Relaxed structures from a DFT study of ZnMe2 adsorbed on bare monoclinic ZrO2(-111)

They can include metastable forms and reference structures, such as a clean host or a free molecule. Learned potentials proposed many of the starting structures, and made any amorphous part.

A slab (C2H6O72ZnZr36), relaxed in r2SCAN+rVV10 with the first 36 atoms held:
117
Lattice="11.9703 0 0 -4.9808 11.1149 0 0 0 30" pbc="T T F"
O 8.003 3.232 5
O 2.352 6.937 5
O -3.298 10.642 5
O 10.682 0.442 5.446
O 5.032 4.147 5.446
O -0.619 7.852 5.446
O 4.436 0.532 5.537
O -1.214 4.237 5.537
O 5.106 7.942 5.537
O 8.232 0.659 5.926
Zr 9.528 2.347 5.899
O 2.582 4.364 5.926
Zr 3.877 6.052 5.899
O -3.069 8.069 5.926
Zr -1.773 9.757 5.899
O 1.8 2.027 6.142
O 8.12 5.732 6.142
O 2.47 9.437 6.142
Zr 3.832 2.599 6.155
Zr -1.819 6.304 6.155
Zr 4.501 10.009 6.155
Zr 6.307 0.128 6.431
Zr 0.589 0.353 6.428
Zr 0.657 3.833 6.431
Zr 6.909 4.058 6.428
Zr 6.976 7.538 6.431
Zr 1.258 7.763 6.428
O 5.876 2.143 6.948
O 0.226 5.848 6.948
O 6.546 9.553 6.948
O -0.562 2.257 7.149
O 5.758 5.962 7.149
O 0.108 9.667 7.149
O 8.593 3.098 7.498
O 2.943 6.803 7.498
O -2.708 10.508 7.498
O 3.776 2.954 8.139
O -1.873 6.659 8.135
O 4.443 10.368 8.139
O 6.698 0.218 8.514
O 1.043 3.923 8.512
O 7.362 7.622 8.509
O 0.239 0.31 8.741
O 6.563 4.004 8.739
O 0.911 7.712 8.735
Zr 5.543 2.067 9.048
Zr -0.105 5.775 9.047
Zr 6.207 9.483 9.053
O 4.252 0.473 9.196
O -1.403 4.18 9.2
O 4.92 7.878 9.197
Zr -0.283 2.301 9.314
Zr 6.044 5.994 9.285
Zr 0.394 9.702 9.287
Zr 8.623 3.606 9.519
Zr 2.969 7.313 9.516
Zr -2.684 11.02 9.509
O 9.738 1.724 9.617
O 4.09 5.423 9.6
O -1.559 9.133 9.599
Zr -2.851 7.541 9.744
Zr 8.457 0.116 9.769
Zr 2.8 3.835 9.753
O 1.778 1.895 10.069
O 8.104 5.591 10.067
O 2.446 9.297 10.07
O 7.301 1.982 10.308
O 1.646 5.682 10.298
O -3.999 9.396 10.279
O 4.563 2.937 10.669
O -1.079 6.654 10.663
O 5.22 10.333 10.672
O -0.249 2.84 11.33
O 6.065 6.499 11.304
O 0.414 10.213 11.307
O 3.258 7.334 11.65
O -2.386 11.058 11.648
O 8.924 3.651 11.693
O -3.192 7.481 11.83
O 8.104 0.036 11.868
O 2.465 3.757 11.858
Zr 1.441 1.824 12.331
Zr 7.683 2.06 12.369
Zr 7.751 5.554 12.361
Zr 2.045 5.768 12.375
Zr 2.106 9.248 12.376
Zr -3.623 9.478 12.358
O 0.219 0.158 12.566
Zr 4.511 3.299 12.649
O 6.545 3.868 12.641
Zr -1.139 7.052 12.635
O 0.897 7.574 12.644
Zr 5.184 10.68 12.685
O 5.768 1.537 12.896
O 0.126 5.244 12.94
Zr 5.134 7.247 12.909
O 6.439 8.924 12.867
Zr -0.514 10.965 12.905
Zr -1.198 3.643 12.96
O 9.58 1.607 13.219
O 3.31 1.749 13.349
O 3.907 5.361 13.274
O -2.338 5.53 13.311
O -1.744 9.077 13.261
O 3.973 9.12 13.36
O 0.332 2.567 13.816
O 6.66 6.357 13.801
O 1.004 10.068 13.803
Zn 10.787 1.73 15.068
H 5.454 10.169 15.165
H 9.046 3.825 15.408
H -1.285 4.472 15.429
H 7.113 10.665 15.489
C 10.093 3.562 15.583
C 6.07 10.971 15.598
H 10.168 3.394 16.665
H 5.827 10.91 16.663

A slab (C2H6O72ZnZr36), relaxed in r2SCAN+rVV10 with the first 36 atoms held:
117
Lattice="11.9703 0 0 -4.9808 11.1149 0 0 0 30" pbc="T T F"
O 8.003 3.232 5
O 2.352 6.937 5
O -3.298 10.642 5
O 10.682 0.442 5.446
O 5.032 4.147 5.446
O -0.619 7.852 5.446
O 4.436 0.532 5.537
O -1.214 4.237 5.537
O 5.106 7.942 5.537
O 8.232 0.659 5.926
Zr 9.528 2.347 5.899
O 2.582 4.364 5.926
Zr 3.877 6.052 5.899
O -3.069 8.069 5.926
Zr -1.773 9.757 5.899
O 1.8 2.027 6.142
O 8.12 5.732 6.142
O 2.47 9.437 6.142
Zr 3.832 2.599 6.155
Zr -1.819 6.304 6.155
Zr 4.501 10.009 6.155
Zr 6.307 0.128 6.431
Zr 0.589 0.353 6.428
Zr 0.657 3.833 6.431
Zr 6.909 4.058 6.428
Zr 6.976 7.538 6.431
Zr 1.258 7.763 6.428
O 5.876 2.143 6.948
O 0.226 5.848 6.948
O 6.546 9.553 6.948
O -0.562 2.257 7.149
O 5.758 5.962 7.149
O 0.108 9.667 7.149
O 8.593 3.098 7.498
O 2.943 6.803 7.498
O -2.708 10.508 7.498
O 3.776 2.954 8.139
O -1.873 6.659 8.135
O 4.443 10.368 8.139
O 6.698 0.218 8.514
O 1.043 3.923 8.512
O 7.362 7.622 8.51
O 0.239 0.31 8.741
O 6.563 4.004 8.739
O 0.911 7.712 8.735
Zr 5.543 2.067 9.048
Zr -0.105 5.775 9.047
Zr 6.206 9.483 9.054
O 4.252 0.473 9.196
O -1.403 4.18 9.2
O 4.92 7.878 9.197
Zr -0.283 2.301 9.314
Zr 6.044 5.994 9.285
Zr 0.394 9.702 9.287
Zr 8.623 3.606 9.519
Zr 2.969 7.313 9.516
Zr -2.684 11.02 9.509
O 9.738 1.724 9.617
O 4.09 5.423 9.6
O -1.559 9.133 9.599
Zr -2.851 7.541 9.744
Zr 8.457 0.116 9.769
Zr 2.8 3.835 9.753
O 1.778 1.894 10.069
O 8.104 5.591 10.067
O 2.446 9.297 10.07
O 7.301 1.982 10.308
O 1.646 5.682 10.299
O -3.999 9.396 10.279
O 4.563 2.937 10.669
O -1.079 6.653 10.663
O 5.221 10.333 10.673
O -0.249 2.841 11.33
O 6.066 6.499 11.304
O 0.415 10.214 11.307
O 3.258 7.334 11.65
O -2.386 11.059 11.648
O 8.924 3.651 11.693
O -3.192 7.481 11.83
O 8.105 0.036 11.868
O 2.465 3.757 11.858
Zr 1.442 1.824 12.331
Zr 7.683 2.061 12.369
Zr 7.751 5.554 12.361
Zr 2.045 5.768 12.375
Zr 2.106 9.248 12.376
Zr -3.623 9.478 12.358
O 0.219 0.158 12.565
Zr 4.511 3.299 12.649
O 6.545 3.868 12.641
Zr -1.139 7.052 12.636
O 0.897 7.574 12.643
Zr 5.184 10.681 12.686
O 5.768 1.537 12.897
O 0.126 5.244 12.941
Zr 5.134 7.247 12.909
O 6.439 8.924 12.867
Zr -0.514 10.965 12.906
Zr -1.199 3.643 12.959
O 9.58 1.609 13.219
O 3.31 1.75 13.349
O 3.907 5.361 13.274
O -2.338 5.529 13.311
O -1.744 9.077 13.261
O 3.973 9.12 13.36
O 0.333 2.566 13.816
O 6.66 6.358 13.801
O 1.005 10.068 13.803
Zn 10.793 1.73 15.069
H 5.445 10.172 15.167
H 9.046 3.819 15.411
H -1.287 4.473 15.43
H 7.112 10.656 15.472
C 10.095 3.56 15.586
C 6.072 10.969 15.594
H 10.171 3.394 16.668
H 5.841 10.908 16.661

A slab (C2H6O72ZnZr36), relaxed in r2SCAN+rVV10 with the first 36 atoms held:
117
Lattice="11.9703 0 0 -4.9808 11.1149 0 0 0 30" pbc="T T F"
O 8.003 3.232 5
O 2.352 6.937 5
O -3.298 10.642 5
O 10.682 0.442 5.446
O 5.032 4.147 5.446
O -0.619 7.852 5.446
O 4.436 0.532 5.537
O -1.214 4.237 5.537
O 5.106 7.942 5.537
O 8.232 0.659 5.926
Zr 9.528 2.347 5.899
O 2.582 4.364 5.926
Zr 3.877 6.052 5.899
O -3.069 8.069 5.926
Zr -1.773 9.757 5.899
O 1.8 2.027 6.142
O 8.12 5.732 6.142
O 2.47 9.437 6.142
Zr 3.832 2.599 6.155
Zr -1.819 6.304 6.155
Zr 4.501 10.009 6.155
Zr 6.307 0.128 6.431
Zr 0.589 0.353 6.428
Zr 0.657 3.833 6.431
Zr 6.909 4.058 6.428
Zr 6.976 7.538 6.431
Zr 1.258 7.763 6.428
O 5.876 2.143 6.948
O 0.226 5.848 6.948
O 6.546 9.553 6.948
O -0.562 2.257 7.149
O 5.758 5.962 7.149
O 0.108 9.667 7.149
O 8.593 3.098 7.498
O 2.943 6.803 7.498
O -2.708 10.508 7.498
O 3.776 2.954 8.139
O -1.873 6.659 8.135
O 4.443 10.369 8.139
O 6.698 0.218 8.514
O 1.043 3.923 8.512
O 7.362 7.622 8.509
O 0.239 0.31 8.741
O 6.563 4.004 8.739
O 0.911 7.712 8.735
Zr 5.543 2.067 9.048
Zr -0.105 5.775 9.047
Zr 6.206 9.483 9.054
O 4.252 0.473 9.196
O -1.403 4.18 9.199
O 4.921 7.878 9.197
Zr -0.283 2.301 9.314
Zr 6.044 5.994 9.285
Zr 0.395 9.702 9.287
Zr 8.623 3.607 9.518
Zr 2.97 7.313 9.516
Zr -2.684 11.02 9.509
O 9.738 1.724 9.617
O 4.09 5.423 9.599
O -1.558 9.133 9.599
Zr -2.851 7.541 9.744
Zr 8.458 0.116 9.769
Zr 2.8 3.835 9.753
O 1.778 1.895 10.069
O 8.104 5.591 10.067
O 2.447 9.297 10.07
O 7.301 1.982 10.308
O 1.647 5.682 10.298
O -3.998 9.396 10.279
O 4.563 2.937 10.669
O -1.079 6.653 10.663
O 5.221 10.333 10.673
O -0.249 2.842 11.329
O 6.066 6.498 11.304
O 0.415 10.213 11.307
O 3.258 7.334 11.65
O -2.385 11.058 11.647
O 8.924 3.651 11.692
O -3.192 7.481 11.831
O 8.105 0.036 11.869
O 2.465 3.757 11.858
Zr 1.442 1.824 12.331
Zr 7.683 2.061 12.369
Zr 7.751 5.554 12.361
Zr 2.045 5.769 12.375
Zr 2.106 9.248 12.376
Zr -3.623 9.478 12.358
O 0.22 0.159 12.563
Zr 4.511 3.299 12.649
O 6.545 3.868 12.642
Zr -1.139 7.052 12.636
O 0.897 7.574 12.643
Zr 5.184 10.681 12.687
O 5.768 1.537 12.895
O 0.127 5.244 12.94
Zr 5.134 7.247 12.909
O 6.439 8.924 12.866
Zr -0.513 10.965 12.905
Zr -1.198 3.643 12.958
O 9.58 1.61 13.218
O 3.31 1.749 13.349
O 3.907 5.361 13.273
O -2.338 5.529 13.312
O -1.744 9.077 13.261
O 3.973 9.12 13.361
O 0.332 2.566 13.815
O 6.66 6.358 13.801
O 1.005 10.068 13.804
Zn 10.788 1.728 15.066
H 5.445 10.167 15.161
H 9.047 3.818 15.422
H -1.284 4.47 15.423
H 7.112 10.655 15.46
C 10.097 3.559 15.589
C 6.071 10.966 15.584
H 10.185 3.398 16.671
H 5.844 10.906 16.653

A slab (C2H6O72ZnZr36), relaxed in r2SCAN+rVV10 with the first 36 atoms held:
117
Lattice="11.9703 0 0 -4.9808 11.1149 0 0 0 30" pbc="T T F"
O 8.003 3.232 5
O 2.352 6.937 5
O -3.298 10.642 5
O 10.682 0.442 5.446
O 5.032 4.147 5.446
O -0.619 7.852 5.446
O 4.436 0.532 5.537
O -1.214 4.237 5.537
O 5.106 7.942 5.537
O 8.232 0.659 5.926
Zr 9.528 2.347 5.899
O 2.582 4.364 5.926
Zr 3.877 6.052 5.899
O -3.069 8.069 5.926
Zr -1.773 9.757 5.899
O 1.8 2.027 6.142
O 8.12 5.732 6.142
O 2.47 9.437 6.142
Zr 3.832 2.599 6.155
Zr -1.819 6.304 6.155
Zr 4.501 10.009 6.155
Zr 6.307 0.128 6.431
Zr 0.589 0.353 6.428
Zr 0.657 3.833 6.431
Zr 6.909 4.058 6.428
Zr 6.976 7.538 6.431
Zr 1.258 7.763 6.428
O 5.876 2.143 6.948
O 0.226 5.848 6.948
O 6.546 9.553 6.948
O -0.562 2.257 7.149
O 5.758 5.962 7.149
O 0.108 9.667 7.149
O 8.593 3.098 7.498
O 2.943 6.803 7.498
O -2.708 10.508 7.498
O 3.774 2.959 8.139
O -1.874 6.66 8.139
O 4.447 10.364 8.135
O 6.692 0.212 8.509
O 1.047 3.923 8.514
O 7.363 7.628 8.512
O 0.241 0.302 8.735
O 6.559 4.014 8.741
O 0.912 7.709 8.739
Zr -0.107 5.772 9.048
Zr 6.215 9.48 9.047
Zr 5.537 2.073 9.053
O 4.251 0.469 9.197
O -1.398 4.178 9.196
O 4.917 7.885 9.2
Zr -0.275 2.292 9.287
Zr 6.037 6.006 9.314
Zr 0.393 9.699 9.285
Zr 8.617 3.61 9.509
Zr 2.972 7.311 9.519
Zr -2.681 11.018 9.516
O 9.742 1.723 9.599
O 4.088 5.429 9.617
O -1.56 9.128 9.6
Zr 8.45 0.131 9.744
Zr 2.807 3.821 9.768
Zr -2.851 7.54 9.753
O 1.777 1.887 10.07
O 8.098 5.599 10.069
O 2.453 9.296 10.067
O 7.302 1.986 10.279
O 1.651 5.687 10.308
O -4.004 9.387 10.299
O 4.551 2.923 10.673
O -1.088 6.642 10.669
O 5.241 10.358 10.663
O -0.255 2.804 11.306
O 6.071 6.546 11.33
O 0.415 10.204 11.304
O 8.915 3.648 11.647
O -2.392 11.039 11.65
O 3.274 7.356 11.693
O 8.109 0.071 11.831
O 2.455 3.742 11.868
O -3.185 7.462 11.858
Zr 7.761 5.529 12.331
Zr 1.436 1.838 12.375
Zr 7.678 2.068 12.358
Zr 2.033 5.766 12.369
Zr 2.1 9.259 12.361
Zr -3.606 9.473 12.375
O 0.227 0.165 12.643
O 6.539 3.863 12.565
Zr -1.139 7.004 12.649
O 0.895 7.573 12.64
Zr 5.18 10.757 12.636
Zr 4.514 3.271 12.685
O 5.769 1.514 12.867
Zr -1.183 3.555 12.905
O 0.118 5.243 12.897
O 6.446 8.949 12.941
Zr -0.517 10.952 12.909
Zr 5.121 7.348 12.959
O 3.929 5.314 13.221
O 9.557 1.668 13.261
O -2.34 5.454 13.349
O -1.744 9.066 13.273
O 3.982 9.234 13.311
O 3.304 1.711 13.359
O 0.335 2.658 13.803
O 6.652 6.271 13.816
O 1.009 10.063 13.801
Zn 5.14 5.437 15.069
H 4.795 2.761 15.161
H 3.404 7.534 15.429
H 5.044 8.182 15.421
H 6.45 3.262 15.495
C 5.405 3.565 15.599
C 4.454 7.271 15.588
H 5.156 3.501 16.663
H 4.548 7.107 16.669
